Relaxed surfaces of PbTa2S4 (Pmc21)

Miller indices refer to the conventional cell with roughly a = 7.8 Å, b = 6.7 Å, c = 5.8 Å. A slab's termination, or an adsorbate's site, needn't be the most stable one. Unless it was free, the lattice is the bulk crystal's, which may come from another functional.

A (100) slab (8 Pb, 32 S and 16 Ta atoms), relaxed in r2SCAN:
56
Lattice="5.802 0 0 0 13.3586 0 0 0 30.1358" pbc="T T F"
Pb 0.889 6 7.488
Pb 3.79 7.359 7.488
S 0.881 0.829 9.722
S 3.786 2.515 9.712
S 0.913 4.195 9.722
S 3.814 9.163 9.722
S 0.885 10.844 9.712
S 3.782 12.53 9.722
S 3.836 5.861 9.784
S 0.935 7.498 9.784
Ta 2.819 0.846 11.246
Ta 5.709 2.502 11.243
Ta 2.808 10.857 11.243
Ta 5.72 12.513 11.246
Ta 2.83 4.17 11.275
Ta 5.755 5.834 11.336
Ta 2.854 7.525 11.336
Ta 5.731 9.188 11.275
S 0.874 0.85 12.82
S 3.808 2.526 12.814
S 0.912 4.121 12.837
S 3.813 9.237 12.837
S 0.907 10.832 12.814
S 3.775 12.509 12.82
S 3.786 5.816 12.874
S 0.885 7.542 12.874
Pb 2.841 1.098 15.042
Pb 5.742 12.26 15.042
Pb 5.742 5.581 15.094
Pb 2.841 7.777 15.094
S 0.885 0.863 17.262
S 3.813 2.558 17.298
S 0.907 4.153 17.322
S 3.775 5.829 17.316
S 0.874 7.529 17.316
S 3.808 9.206 17.322
S 0.912 10.801 17.298
S 3.786 12.496 17.262
Ta 2.854 0.846 18.8
Ta 5.755 12.513 18.8
Ta 5.731 2.509 18.861
Ta 2.808 4.177 18.893
Ta 5.72 5.833 18.89
Ta 2.819 7.525 18.89
Ta 5.709 9.181 18.893
Ta 2.83 10.85 18.861
S 0.935 0.819 20.352
S 3.814 2.484 20.414
S 0.885 4.164 20.424
S 3.782 5.85 20.414
S 0.881 7.508 20.414
S 3.786 9.194 20.424
S 0.913 10.875 20.414
S 3.836 12.54 20.352
Pb 3.79 0.679 22.648
Pb 0.889 12.679 22.648

A (100) slab (4 Pb, 16 S and 8 Ta atoms), relaxed in r2SCAN with the first 10 atoms held:
28
Lattice="5.802 0 0 0 6.6793 0 0 0 27.8909" pbc="T T F"
Pb 2.914 1.096 12.823
Pb 0.013 5.584 12.823
S 0.959 0.849 15.069
S 3.871 2.538 15.068
S 0.97 4.141 15.068
S 3.86 5.831 15.069
Ta 2.913 0.847 16.632
Ta 5.783 2.499 16.632
Ta 2.882 4.181 16.632
Ta 0.012 5.832 16.632
S 0.966 0.828 7.525
S 3.856 2.505 7.516
S 0.955 4.175 7.516
S 3.867 5.852 7.525
Ta 5.788 2.497 9.034
Ta 2.887 4.183 9.034
Ta 2.9 0.838 9.05
Ta 5.801 5.841 9.05
S 0.953 0.852 10.624
S 3.871 2.536 10.603
S 0.97 4.144 10.603
S 3.854 5.828 10.624
S 0.987 0.824 18.171
S 3.879 2.506 18.202
S 0.978 4.173 18.202
S 3.888 5.855 18.171
Pb 3.853 0.682 20.478
Pb 0.953 5.998 20.478
